Relaxed structures from a DFT study of these cases:
- a single Mo adatom on Al(111)
- a 2-atom Mo cluster on Al(111)
- a 3-atom Mo cluster on Al(111)
- a 4-atom Mo cluster on Al(111)
- a 5-atom Mo cluster on Al(111)
- a 6-atom Mo cluster on Al(111)

They can include metastable forms and reference structures, such as a clean host or a free molecule. Learned potentials proposed many of the starting structures, and made any amorphous part.

A slab (Al64Mo, net moment 2.9 μB), relaxed in r2SCAN+rVV10 with the first 32 atoms held:
65
Lattice="11.284 0 0 5.642 9.7722 0 0 0 25.4" pbc="T T F"
Al 1.41 0.814 2
Al 4.232 0.814 2
Al 7.052 0.814 2
Al 9.874 0.814 2
Al 2.821 3.257 2
Al 5.642 3.257 2
Al 8.463 3.257 2
Al 11.284 3.257 2
Al 4.232 5.7 2
Al 7.052 5.7 2
Al 9.874 5.7 2
Al 12.694 5.7 2
Al 5.642 8.143 2
Al 8.463 8.143 2
Al 11.284 8.143 2
Al 14.105 8.143 2
Al 2.821 1.629 4.303
Al 5.642 1.629 4.303
Al 8.463 1.629 4.303
Al 11.284 1.629 4.303
Al 4.232 4.072 4.303
Al 7.052 4.072 4.303
Al 9.874 4.072 4.303
Al 12.694 4.072 4.303
Al 5.642 6.515 4.303
Al 8.463 6.515 4.303
Al 11.284 6.515 4.303
Al 14.105 6.515 4.303
Al 7.052 8.958 4.303
Al 9.874 8.958 4.303
Al 12.694 8.958 4.303
Al 15.516 8.958 4.303
Al 5.643 0.003 6.585
Al 4.24 2.471 6.607
Al 7.047 2.469 6.609
Al 9.88 2.458 6.581
Al 12.689 2.457 6.58
Al 5.643 4.859 6.624
Al 8.468 4.903 6.595
Al 11.284 4.917 6.598
Al 14.1 4.903 6.594
Al 4.239 7.314 6.594
Al 7.046 7.313 6.594
Al 9.882 7.362 6.635
Al 12.686 7.363 6.635
Al 5.642 9.767 6.581
Al 8.429 9.75 6.553
Al 14.139 9.752 6.556
Al 4.019 0.818 8.769
Al 7.266 0.817 8.778
Al 1.346 0.813 8.893
Al 9.939 0.813 8.894
Al 2.775 3.286 8.908
Al 8.511 3.287 8.91
Al 11.285 3.289 8.904
Al 4.251 5.626 8.934
Al 7.034 5.626 8.935
Al 9.885 5.748 8.933
Al 12.683 5.748 8.932
Al 5.643 8.107 8.912
Al 8.398 8.101 8.923
Al 14.173 8.101 8.923
Al 11.285 8.248 9.102
Al 5.643 3.068 9.18
Mo 5.636 0.683 10.666

A slab (Al64Mo, net moment 1.3 μB), relaxed in RPBE with the first 32 atoms held:
65
Lattice="11.4993 0 0 5.7497 9.9587 0 0 0 25.8846" pbc="T T F"
Al 1.437 0.83 2.038
Al 4.313 0.83 2.038
Al 7.187 0.83 2.038
Al 10.062 0.83 2.038
Al 2.875 3.319 2.038
Al 5.75 3.319 2.038
Al 8.624 3.319 2.038
Al 11.499 3.319 2.038
Al 4.313 5.809 2.038
Al 7.187 5.809 2.038
Al 10.062 5.809 2.038
Al 12.936 5.809 2.038
Al 5.75 8.298 2.038
Al 8.625 8.298 2.038
Al 11.499 8.298 2.038
Al 14.374 8.298 2.038
Al 2.875 1.66 4.385
Al 5.75 1.66 4.385
Al 8.625 1.66 4.385
Al 11.499 1.66 4.385
Al 4.313 4.15 4.385
Al 7.187 4.15 4.385
Al 10.062 4.15 4.385
Al 12.936 4.15 4.385
Al 5.75 6.639 4.385
Al 8.625 6.639 4.385
Al 11.499 6.639 4.385
Al 14.374 6.639 4.385
Al 7.187 9.129 4.385
Al 10.062 9.129 4.385
Al 12.936 9.129 4.385
Al 15.812 9.129 4.385
Al 5.75 0.013 6.71
Al 4.322 2.508 6.73
Al 7.178 2.508 6.73
Al 10.071 2.512 6.672
Al 12.928 2.512 6.672
Al 5.75 4.944 6.72
Al 8.632 4.997 6.693
Al 11.499 5.022 6.696
Al 14.366 4.997 6.693
Al 4.319 7.451 6.692
Al 7.181 7.451 6.692
Al 10.073 7.516 6.742
Al 12.925 7.517 6.742
Al 8.598 9.94 6.666
Al 14.4 9.94 6.667
Al 5.75 9.955 6.669
Al 1.35 0.831 9.007
Al 4.04 0.827 8.969
Al 7.46 0.827 8.969
Al 10.149 0.831 9.007
Al 2.818 3.354 9.035
Al 8.681 3.354 9.035
Al 11.499 3.366 9.027
Al 5.75 8.245 9.045
Al 4.342 5.7 9.066
Al 7.157 5.7 9.066
Al 10.078 5.871 9.063
Al 12.921 5.871 9.063
Al 8.543 8.237 9.066
Al 14.455 8.237 9.066
Al 11.499 8.43 9.251
Al 5.75 3.032 9.38
Mo 5.75 0.647 10.723

A slab (Al64Mo), relaxed in PBEsol with the first 32 atoms held:
65
Lattice="11.3542 0 0 5.6771 9.833 0 0 0 25.558" pbc="T T F"
Al 1.419 0.819 2.012
Al 4.258 0.819 2.012
Al 7.096 0.819 2.012
Al 9.935 0.819 2.012
Al 2.838 3.277 2.012
Al 5.677 3.277 2.012
Al 8.516 3.277 2.012
Al 11.354 3.277 2.012
Al 4.258 5.735 2.012
Al 7.096 5.735 2.012
Al 9.935 5.735 2.012
Al 12.773 5.735 2.012
Al 5.677 8.194 2.012
Al 8.516 8.194 2.012
Al 11.354 8.194 2.012
Al 14.193 8.194 2.012
Al 2.838 1.639 4.33
Al 5.677 1.639 4.33
Al 8.516 1.639 4.33
Al 11.354 1.639 4.33
Al 4.258 4.097 4.33
Al 7.096 4.097 4.33
Al 9.935 4.097 4.33
Al 12.773 4.097 4.33
Al 5.677 6.556 4.33
Al 8.516 6.556 4.33
Al 11.354 6.556 4.33
Al 14.193 6.556 4.33
Al 7.096 9.014 4.33
Al 9.935 9.014 4.33
Al 12.773 9.014 4.33
Al 15.613 9.014 4.33
Al 5.677 0.02 6.617
Al 4.261 2.477 6.644
Al 7.093 2.477 6.645
Al 9.946 2.48 6.602
Al 12.762 2.48 6.602
Al 5.677 4.879 6.65
Al 8.528 4.934 6.624
Al 14.18 4.934 6.624
Al 11.354 4.957 6.624
Al 4.263 7.353 6.623
Al 7.091 7.353 6.624
Al 5.677 9.828 6.597
Al 8.485 9.811 6.588
Al 14.223 9.811 6.588
Al 9.944 7.423 6.671
Al 12.764 7.423 6.671
Al 3.982 0.809 8.848
Al 1.332 0.811 8.911
Al 7.372 0.809 8.851
Al 10.023 0.811 8.911
Al 2.786 3.305 8.943
Al 8.568 3.305 8.942
Al 11.354 3.319 8.942
Al 4.289 5.619 8.973
Al 7.065 5.619 8.973
Al 9.948 5.788 8.963
Al 12.76 5.788 8.963
Al 5.677 8.127 8.954
Al 8.444 8.131 8.99
Al 14.266 8.131 8.989
Al 11.354 8.316 9.097
Al 5.677 2.94 9.265
Mo 5.676 0.585 10.541

A slab (Al64Mo2, net moment 0.2 μB), relaxed in r2SCAN+rVV10 with the first 32 atoms held:
66
Lattice="11.284 0 0 5.642 9.7722 0 0 0 25.4" pbc="T T F"
Al 1.41 0.814 2
Al 4.232 0.814 2
Al 7.052 0.814 2
Al 9.874 0.814 2
Al 2.821 3.257 2
Al 5.642 3.257 2
Al 8.463 3.257 2
Al 11.284 3.257 2
Al 4.232 5.7 2
Al 7.052 5.7 2
Al 9.874 5.7 2
Al 12.694 5.7 2
Al 5.642 8.143 2
Al 8.463 8.143 2
Al 11.284 8.143 2
Al 14.105 8.143 2
Al 2.821 1.629 4.303
Al 5.642 1.629 4.303
Al 8.463 1.629 4.303
Al 11.284 1.629 4.303
Al 4.232 4.072 4.303
Al 7.052 4.072 4.303
Al 9.874 4.072 4.303
Al 12.694 4.072 4.303
Al 5.642 6.515 4.303
Al 8.463 6.515 4.303
Al 11.284 6.515 4.303
Al 14.105 6.515 4.303
Al 7.052 8.958 4.303
Al 9.874 8.958 4.303
Al 12.694 8.958 4.303
Al 15.516 8.958 4.303
Al 7.031 2.398 6.545
Al 9.914 2.419 6.521
Al 8.475 4.985 6.527
Al 5.661 0.01 6.636
Al 8.43 0.002 6.636
Al 4.207 2.421 6.573
Al 12.68 2.439 6.622
Al 2.819 4.873 6.596
Al 5.66 4.892 6.606
Al 11.275 4.876 6.639
Al 4.233 7.315 6.592
Al 7.052 7.326 6.62
Al 12.698 7.323 6.609
Al 9.901 7.351 6.607
Al 5.654 9.758 6.582
Al 8.463 9.761 6.592
Al 8.493 3.394 8.542
Al 5.554 3.204 8.814
Al 9.873 0.728 8.852
Al 1.389 0.803 8.918
Al 4.205 0.786 8.91
Al 2.766 3.241 8.917
Al 4.234 5.675 8.919
Al 12.688 5.69 8.935
Al 5.648 8.101 8.918
Al 8.457 8.144 8.92
Al 14.101 8.12 8.928
Al 9.905 5.786 8.967
Al 11.335 8.22 8.967
Al 11.228 3.262 9.09
Al 7.066 5.679 9.101
Al 7.134 0.946 9.409
Mo 9.146 2.389 10.738
Mo 7.245 3.436 10.775

A slab (Al64Mo2), relaxed in r2SCAN+rVV10 with the first 32 atoms held:
66
Lattice="11.284 0 0 5.642 9.7722 0 0 0 25.4" pbc="T T F"
Al 1.41 0.814 2
Al 4.232 0.814 2
Al 7.052 0.814 2
Al 9.874 0.814 2
Al 2.821 3.257 2
Al 5.642 3.257 2
Al 8.463 3.257 2
Al 11.284 3.257 2
Al 4.232 5.7 2
Al 7.052 5.7 2
Al 9.874 5.7 2
Al 12.694 5.7 2
Al 5.642 8.143 2
Al 8.463 8.143 2
Al 11.284 8.143 2
Al 14.105 8.143 2
Al 2.821 1.629 4.303
Al 5.642 1.629 4.303
Al 8.463 1.629 4.303
Al 11.284 1.629 4.303
Al 4.232 4.072 4.303
Al 7.052 4.072 4.303
Al 9.874 4.072 4.303
Al 12.694 4.072 4.303
Al 5.642 6.515 4.303
Al 8.463 6.515 4.303
Al 11.284 6.515 4.303
Al 14.105 6.515 4.303
Al 7.052 8.958 4.303
Al 9.874 8.958 4.303
Al 12.694 8.958 4.303
Al 15.516 8.958 4.303
Al 8.385 9.736 6.472
Al 11.361 9.734 6.472
Al 7.038 2.476 6.62
Al 9.875 2.457 6.581
Al 12.715 2.482 6.629
Al 4.226 2.55 6.581
Al 5.65 4.892 6.632
Al 8.475 4.92 6.613
Al 11.27 4.923 6.618
Al 14.091 4.894 6.634
Al 4.23 7.306 6.601
Al 14.131 9.753 6.561
Al 16.901 9.754 6.563
Al 7.071 7.33 6.66
Al 12.67 7.333 6.67
Al 9.878 7.414 6.759
Al 4.234 0.744 8.423
Al 1.331 0.774 8.795
Al 7.132 0.762 8.79
Al 9.873 0.776 8.866
Al 8.48 3.254 8.912
Al 11.275 3.255 8.915
Al 4.227 5.57 8.947
Al 5.606 8.079 8.918
Al 14.138 8.076 8.92
Al 7.041 5.649 8.97
Al 9.878 5.723 8.983
Al 12.708 5.65 8.985
Al 5.665 3.102 9.21
Al 8.41 8.15 9.215
Al 2.817 3.074 9.309
Al 11.322 8.173 9.301
Mo 3.137 0.655 10.667
Mo 5.333 0.751 10.67

A slab (Al64Mo2, net moment 0.1 μB), relaxed in r2SCAN+rVV10 with the first 32 atoms held:
66
Lattice="11.284 0 0 5.642 9.7722 0 0 0 25.4" pbc="T T F"
Al 1.41 0.814 2
Al 4.232 0.814 2
Al 7.052 0.814 2
Al 9.874 0.814 2
Al 2.821 3.257 2
Al 5.642 3.257 2
Al 8.463 3.257 2
Al 11.284 3.257 2
Al 4.232 5.7 2
Al 7.052 5.7 2
Al 9.874 5.7 2
Al 12.694 5.7 2
Al 5.642 8.143 2
Al 8.463 8.143 2
Al 11.284 8.143 2
Al 14.105 8.143 2
Al 2.821 1.629 4.303
Al 5.642 1.629 4.303
Al 8.463 1.629 4.303
Al 11.284 1.629 4.303
Al 4.232 4.072 4.303
Al 7.052 4.072 4.303
Al 9.874 4.072 4.303
Al 12.694 4.072 4.303
Al 5.642 6.515 4.303
Al 8.463 6.515 4.303
Al 11.284 6.515 4.303
Al 14.105 6.515 4.303
Al 7.052 8.958 4.303
Al 9.874 8.958 4.303
Al 12.694 8.958 4.303
Al 15.516 8.958 4.303
Al 6.985 2.364 6.512
Al 9.931 2.412 6.481
Al 8.5 4.985 6.513
Al 1.425 2.433 6.604
Al 4.222 2.427 6.598
Al 2.818 4.882 6.601
Al 5.64 4.889 6.587
Al 11.253 4.905 6.649
Al 4.235 7.336 6.6
Al 7.063 7.346 6.598
Al 9.902 7.319 6.634
Al 12.701 7.327 6.636
Al 5.66 9.767 6.604
Al 8.476 9.765 6.607
Al 11.307 9.754 6.635
Al 8.432 0.019 6.651
Al 8.422 3.28 8.44
Al 1.431 0.803 8.92
Al 4.279 0.791 8.93
Al 9.859 0.793 8.922
Al 5.615 3.232 8.901
Al 2.818 3.252 8.92
Al 11.295 3.284 8.92
Al 4.223 5.707 8.916
Al 7.061 5.737 8.902
Al 5.646 8.15 8.921
Al 8.51 8.112 8.929
Al 12.644 5.703 8.955
Al 11.287 8.145 9.021
Al 14.079 8.192 8.956
Al 7.22 1.133 9.856
Al 9.678 5.396 9.858
Mo 9.37 2.735 10.679
Mo 7.454 3.839 10.725

A slab (Al64Mo2), relaxed in RPBE with the first 32 atoms held:
66
Lattice="11.4993 0 0 5.7497 9.9587 0 0 0 25.8846" pbc="T T F"
Al 1.437 0.83 2.038
Al 4.313 0.83 2.038
Al 7.187 0.83 2.038
Al 10.062 0.83 2.038
Al 2.875 3.319 2.038
Al 5.75 3.319 2.038
Al 8.624 3.319 2.038
Al 11.499 3.319 2.038
Al 4.313 5.809 2.038
Al 7.187 5.809 2.038
Al 10.062 5.809 2.038
Al 12.936 5.809 2.038
Al 5.75 8.298 2.038
Al 8.625 8.298 2.038
Al 11.499 8.298 2.038
Al 14.374 8.298 2.038
Al 2.875 1.66 4.385
Al 5.75 1.66 4.385
Al 8.625 1.66 4.385
Al 11.499 1.66 4.385
Al 4.313 4.15 4.385
Al 7.187 4.15 4.385
Al 10.062 4.15 4.385
Al 12.936 4.15 4.385
Al 5.75 6.639 4.385
Al 8.625 6.639 4.385
Al 11.499 6.639 4.385
Al 14.374 6.639 4.385
Al 7.187 9.129 4.385
Al 10.062 9.129 4.385
Al 12.936 9.129 4.385
Al 15.812 9.129 4.385
Al 7.17 2.439 6.648
Al 10.103 2.467 6.638
Al 8.638 5.095 6.643
Al 5.77 0.014 6.736
Al 8.583 0.004 6.743
Al 4.29 2.469 6.68
Al 12.92 2.489 6.726
Al 2.873 4.964 6.699
Al 5.777 4.987 6.716
Al 11.488 4.964 6.748
Al 4.314 7.455 6.695
Al 7.182 7.466 6.725
Al 10.093 7.495 6.705
Al 12.939 7.463 6.717
Al 5.756 9.949 6.688
Al 8.621 9.949 6.692
Al 8.647 3.468 8.685
Al 4.278 0.799 9.046
Al 10.021 0.75 9.003
Al 5.684 3.239 8.957
Al 1.395 0.836 9.054
Al 2.818 3.303 9.055
Al 4.33 5.774 9.05
Al 12.932 5.8 9.076
Al 10.103 5.924 9.099
Al 5.752 8.259 9.055
Al 8.607 8.308 9.055
Al 14.374 8.276 9.068
Al 11.561 8.409 9.113
Al 11.427 3.343 9.276
Al 7.213 5.791 9.307
Al 7.261 0.961 9.745
Mo 9.307 2.452 10.91
Mo 7.389 3.501 10.939

A slab (Al64Mo2), relaxed in PBEsol with the first 32 atoms held:
66
Lattice="11.3542 0 0 5.6771 9.833 0 0 0 25.558" pbc="T T F"
Al 1.419 0.819 2.012
Al 4.258 0.819 2.012
Al 7.096 0.819 2.012
Al 9.935 0.819 2.012
Al 2.838 3.277 2.012
Al 5.677 3.277 2.012
Al 8.516 3.277 2.012
Al 11.354 3.277 2.012
Al 4.258 5.735 2.012
Al 7.096 5.735 2.012
Al 9.935 5.735 2.012
Al 12.773 5.735 2.012
Al 5.677 8.194 2.012
Al 8.516 8.194 2.012
Al 11.354 8.194 2.012
Al 14.193 8.194 2.012
Al 2.838 1.639 4.33
Al 5.677 1.639 4.33
Al 8.516 1.639 4.33
Al 11.354 1.639 4.33
Al 4.258 4.097 4.33
Al 7.096 4.097 4.33
Al 9.935 4.097 4.33
Al 12.773 4.097 4.33
Al 5.677 6.556 4.33
Al 8.516 6.556 4.33
Al 11.354 6.556 4.33
Al 14.193 6.556 4.33
Al 7.096 9.014 4.33
Al 9.935 9.014 4.33
Al 12.773 9.014 4.33
Al 15.613 9.014 4.33
Al 9.98 2.432 6.543
Al 4.232 2.437 6.604
Al 7.067 2.4 6.56
Al 2.837 4.905 6.625
Al 5.7 4.924 6.635
Al 8.532 5.038 6.555
Al 4.258 7.363 6.623
Al 9.967 7.398 6.643
Al 12.777 7.37 6.644
Al 5.684 9.823 6.614
Al 8.512 9.823 6.621
Al 5.696 0.009 6.668
Al 8.473 0.005 6.675
Al 12.759 2.458 6.65
Al 11.34 4.907 6.678
Al 7.092 7.375 6.651
Al 8.531 3.409 8.541
Al 9.91 0.741 8.905
Al 5.607 3.2 8.851
Al 1.385 0.82 8.957
Al 4.227 0.786 8.952
Al 2.787 3.263 8.957
Al 4.274 5.702 8.954
Al 12.768 5.731 8.976
Al 9.964 5.819 9.044
Al 5.681 8.155 8.959
Al 8.505 8.196 8.959
Al 14.191 8.176 8.976
Al 11.412 8.289 9.021
Al 11.294 3.302 9.132
Al 7.12 5.716 9.166
Al 7.188 0.962 9.621
Mo 9.224 2.465 10.742
Mo 7.317 3.481 10.772

A slab (Al64Mo3, net moment 1.5 μB), relaxed in r2SCAN+rVV10 with the first 32 atoms held:
67
Lattice="11.284 0 0 5.642 9.7722 0 0 0 25.4" pbc="T T F"
Al 1.41 0.814 2
Al 4.232 0.814 2
Al 7.052 0.814 2
Al 9.874 0.814 2
Al 2.821 3.257 2
Al 5.642 3.257 2
Al 8.463 3.257 2
Al 11.284 3.257 2
Al 4.232 5.7 2
Al 7.052 5.7 2
Al 9.874 5.7 2
Al 12.694 5.7 2
Al 5.642 8.143 2
Al 8.463 8.143 2
Al 11.284 8.143 2
Al 14.105 8.143 2
Al 2.821 1.629 4.303
Al 5.642 1.629 4.303
Al 8.463 1.629 4.303
Al 11.284 1.629 4.303
Al 4.232 4.072 4.303
Al 7.052 4.072 4.303
Al 9.874 4.072 4.303
Al 12.694 4.072 4.303
Al 5.642 6.515 4.303
Al 8.463 6.515 4.303
Al 11.284 6.515 4.303
Al 14.105 6.515 4.303
Al 7.052 8.958 4.303
Al 9.874 8.958 4.303
Al 12.694 8.958 4.303
Al 15.516 8.958 4.303
Al 7.025 2.404 6.523
Al 9.925 2.437 6.521
Al 8.441 4.929 6.526
Al 2.823 0.002 6.58
Al 5.655 0.022 6.62
Al 8.423 0.005 6.61
Al 4.193 2.433 6.567
Al 12.67 2.443 6.627
Al 5.663 4.923 6.606
Al 11.3 4.851 6.606
Al 14.102 4.885 6.599
Al 4.234 7.333 6.6
Al 7.065 7.308 6.619
Al 12.691 7.335 6.601
Al 9.883 7.371 6.563
Al 5.678 9.743 6.562
Al 8.469 3.248 8.61
Al 9.939 0.728 8.744
Al 9.912 5.785 8.746
Al 5.554 3.256 8.752
Al 1.429 0.806 8.92
Al 4.243 0.82 8.916
Al 2.757 3.261 8.923
Al 4.238 5.702 8.931
Al 12.683 5.694 8.929
Al 5.684 8.076 8.925
Al 8.471 8.15 8.914
Al 11.326 8.212 8.925
Al 14.102 8.159 8.936
Al 11.259 3.259 9.428
Al 7.073 5.666 9.43
Al 7.093 0.86 9.472
Mo 9.21 2.058 10.813
Mo 7.089 3.293 10.82
Mo 9.162 4.449 10.828

A slab (Al64Mo3, net moment 0.5 μB), relaxed in r2SCAN+rVV10 with the first 32 atoms held:
67
Lattice="11.284 0 0 5.642 9.7722 0 0 0 25.4" pbc="T T F"
Al 1.41 0.814 2
Al 4.232 0.814 2
Al 7.052 0.814 2
Al 9.874 0.814 2
Al 2.821 3.257 2
Al 5.642 3.257 2
Al 8.463 3.257 2
Al 11.284 3.257 2
Al 4.232 5.7 2
Al 7.052 5.7 2
Al 9.874 5.7 2
Al 12.694 5.7 2
Al 5.642 8.143 2
Al 8.463 8.143 2
Al 11.284 8.143 2
Al 14.105 8.143 2
Al 2.821 1.629 4.303
Al 5.642 1.629 4.303
Al 8.463 1.629 4.303
Al 11.284 1.629 4.303
Al 4.232 4.072 4.303
Al 7.052 4.072 4.303
Al 9.874 4.072 4.303
Al 12.694 4.072 4.303
Al 5.642 6.515 4.303
Al 8.463 6.515 4.303
Al 11.284 6.515 4.303
Al 14.105 6.515 4.303
Al 7.052 8.958 4.303
Al 9.874 8.958 4.303
Al 12.694 8.958 4.303
Al 15.516 8.958 4.303
Al 8.47 0.019 6.59
Al 11.285 0.021 6.589
Al 4.223 2.422 6.634
Al 7.077 2.463 6.572
Al 9.875 2.452 6.58
Al 12.674 2.469 6.577
Al 2.837 4.887 6.618
Al 5.627 4.887 6.61
Al 8.47 4.885 6.556
Al 11.282 4.889 6.558
Al 4.237 7.329 6.603
Al 7.064 7.334 6.579
Al 9.878 7.322 6.567
Al 12.695 7.334 6.573
Al 8.46 9.77 6.567
Al 11.304 9.771 6.569
Mo 4.238 0.699 8.749
Al 1.428 0.8 8.872
Al 7.03 0.788 8.901
Al 9.878 0.827 8.922
Al 2.779 3.296 8.931
Al 5.686 3.279 8.883
Al 8.467 3.264 8.899
Al 11.272 3.271 8.89
Al 9.876 5.713 8.86
Al 12.676 5.747 8.893
Al 7.077 5.757 8.887
Al 5.647 8.17 8.898
Al 8.49 8.164 8.92
Al 11.287 8.153 8.915
Al 14.126 8.169 8.896
Al 4.235 5.753 9.041
Mo 3.291 1.577 10.862
Mo 5.465 1.697 10.953
Al 4.311 4.046 11.102

A slab (Al64Mo3), relaxed in RPBE with the first 32 atoms held:
67
Lattice="11.4993 0 0 5.7497 9.9587 0 0 0 25.8846" pbc="T T F"
Al 1.437 0.83 2.038
Al 4.313 0.83 2.038
Al 7.187 0.83 2.038
Al 10.062 0.83 2.038
Al 2.875 3.319 2.038
Al 5.75 3.319 2.038
Al 8.624 3.319 2.038
Al 11.499 3.319 2.038
Al 4.313 5.809 2.038
Al 7.187 5.809 2.038
Al 10.062 5.809 2.038
Al 12.936 5.809 2.038
Al 5.75 8.298 2.038
Al 8.625 8.298 2.038
Al 11.499 8.298 2.038
Al 14.374 8.298 2.038
Al 2.875 1.66 4.385
Al 5.75 1.66 4.385
Al 8.625 1.66 4.385
Al 11.499 1.66 4.385
Al 4.313 4.15 4.385
Al 7.187 4.15 4.385
Al 10.062 4.15 4.385
Al 12.936 4.15 4.385
Al 5.75 6.639 4.385
Al 8.625 6.639 4.385
Al 11.499 6.639 4.385
Al 14.374 6.639 4.385
Al 7.187 9.129 4.385
Al 10.062 9.129 4.385
Al 12.936 9.129 4.385
Al 15.812 9.129 4.385
Al 7.153 2.44 6.643
Al 10.122 2.486 6.643
Al 8.598 5.034 6.642
Al 2.874 0 6.692
Al 5.763 0.019 6.728
Al 8.579 0.011 6.728
Al 4.271 2.476 6.679
Al 12.914 2.492 6.728
Al 11.513 4.934 6.73
Al 5.782 5.014 6.729
Al 14.371 4.976 6.707
Al 7.197 7.448 6.729
Al 4.318 7.468 6.708
Al 10.07 7.512 6.679
Al 12.935 7.475 6.707
Al 5.782 9.931 6.679
Al 8.621 3.322 8.756
Al 10.117 0.757 8.911
Al 5.655 3.31 8.912
Al 10.101 5.899 8.914
Al 1.438 0.834 9.068
Al 4.315 0.829 9.069
Al 2.783 3.324 9.069
Al 4.318 5.799 9.08
Al 12.923 5.811 9.079
Al 5.792 8.22 9.069
Al 8.622 8.301 9.068
Al 14.381 8.315 9.079
Al 11.549 8.38 9.069
Al 7.223 0.847 9.693
Al 11.472 3.347 9.685
Al 7.176 5.777 9.687
Mo 9.344 2.125 11.003
Mo 7.225 3.308 11.006
Mo 9.3 4.541 11.005

A slab (Al64Mo3), relaxed in PBEsol with the first 32 atoms held:
67
Lattice="11.3542 0 0 5.6771 9.833 0 0 0 25.558" pbc="T T F"
Al 1.419 0.819 2.012
Al 4.258 0.819 2.012
Al 7.096 0.819 2.012
Al 9.935 0.819 2.012
Al 2.838 3.277 2.012
Al 5.677 3.277 2.012
Al 8.516 3.277 2.012
Al 11.354 3.277 2.012
Al 4.258 5.735 2.012
Al 7.096 5.735 2.012
Al 9.935 5.735 2.012
Al 12.773 5.735 2.012
Al 5.677 8.194 2.012
Al 8.516 8.194 2.012
Al 11.354 8.194 2.012
Al 14.193 8.194 2.012
Al 2.838 1.639 4.33
Al 5.677 1.639 4.33
Al 8.516 1.639 4.33
Al 11.354 1.639 4.33
Al 4.258 4.097 4.33
Al 7.096 4.097 4.33
Al 9.935 4.097 4.33
Al 12.773 4.097 4.33
Al 5.677 6.556 4.33
Al 8.516 6.556 4.33
Al 11.354 6.556 4.33
Al 14.193 6.556 4.33
Al 7.096 9.014 4.33
Al 9.935 9.014 4.33
Al 12.773 9.014 4.33
Al 15.613 9.014 4.33
Al 2.842 0 6.623
Al 8.467 0.007 6.65
Al 4.215 2.445 6.604
Al 7.061 2.412 6.557
Al 9.995 2.449 6.553
Al 2.836 4.914 6.635
Al 11.371 4.87 6.649
Al 5.705 4.955 6.648
Al 8.493 4.971 6.562
Al 4.258 7.377 6.635
Al 9.945 7.419 6.6
Al 12.77 7.378 6.636
Al 5.716 9.801 6.602
Al 5.689 0.021 6.658
Al 12.752 2.458 6.665
Al 7.107 7.354 6.658
Al 8.521 3.273 8.638
Al 9.995 0.741 8.793
Al 5.595 3.273 8.8
Al 9.975 5.818 8.796
Al 1.429 0.814 8.98
Al 4.272 0.823 8.975
Al 2.768 3.28 8.972
Al 4.269 5.729 8.987
Al 12.761 5.732 8.984
Al 5.719 8.122 8.97
Al 8.523 8.193 8.972
Al 14.197 8.213 8.986
Al 11.401 8.263 8.972
Al 11.336 3.288 9.533
Al 7.108 5.706 9.543
Al 7.137 0.853 9.569
Mo 9.254 2.097 10.845
Mo 7.15 3.3 10.854
Mo 9.206 4.471 10.866

A slab (Al64Mo4, net moment 0.8 μB), relaxed in r2SCAN+rVV10 with the first 32 atoms held:
68
Lattice="11.284 0 0 5.642 9.7722 0 0 0 25.4" pbc="T T F"
Al 1.41 0.814 2
Al 4.232 0.814 2
Al 7.052 0.814 2
Al 9.874 0.814 2
Al 2.821 3.257 2
Al 5.642 3.257 2
Al 8.463 3.257 2
Al 11.284 3.257 2
Al 4.232 5.7 2
Al 7.052 5.7 2
Al 9.874 5.7 2
Al 12.694 5.7 2
Al 5.642 8.143 2
Al 8.463 8.143 2
Al 11.284 8.143 2
Al 14.105 8.143 2
Al 2.821 1.629 4.303
Al 5.642 1.629 4.303
Al 8.463 1.629 4.303
Al 11.284 1.629 4.303
Al 4.232 4.072 4.303
Al 7.052 4.072 4.303
Al 9.874 4.072 4.303
Al 12.694 4.072 4.303
Al 5.642 6.515 4.303
Al 8.463 6.515 4.303
Al 11.284 6.515 4.303
Al 14.105 6.515 4.303
Al 7.052 8.958 4.303
Al 9.874 8.958 4.303
Al 12.694 8.958 4.303
Al 15.516 8.958 4.303
Al 5.717 4.883 6.526
Al 14.053 4.857 6.505
Al 12.685 7.369 6.545
Al 15.526 7.376 6.517
Al 0.014 0.011 6.614
Al 8.474 0.017 6.601
Al 4.22 2.43 6.585
Al 7.088 2.427 6.587
Al 9.892 2.456 6.624
Al 8.448 4.894 6.643
Al 11.229 4.861 6.596
Al 9.866 7.319 6.649
Al 8.463 9.757 6.595
Al 11.282 9.769 6.62
Al 12.674 2.457 6.659
Al 7.046 7.299 6.68
Al 4.21 5.613 8.542
Al 12.598 5.736 8.682
Al 5.719 3.198 8.813
Al 1.436 0.819 8.935
Al 4.247 0.787 8.927
Al 7.092 0.782 8.948
Al 9.922 0.877 8.934
Al 8.498 3.276 8.949
Al 14.171 8.182 8.88
Al 2.886 3.199 8.973
Al 9.757 5.699 9.025
Al 8.428 8.108 8.971
Al 11.264 8.146 9.023
Al 5.675 8.176 8.994
Al 11.363 3.31 9.211
Al 6.791 5.708 9.701
Mo 4.493 4.415 10.826
Mo 4.188 6.753 10.774
Mo 12.973 7.055 10.9
Mo 13.311 4.777 10.953
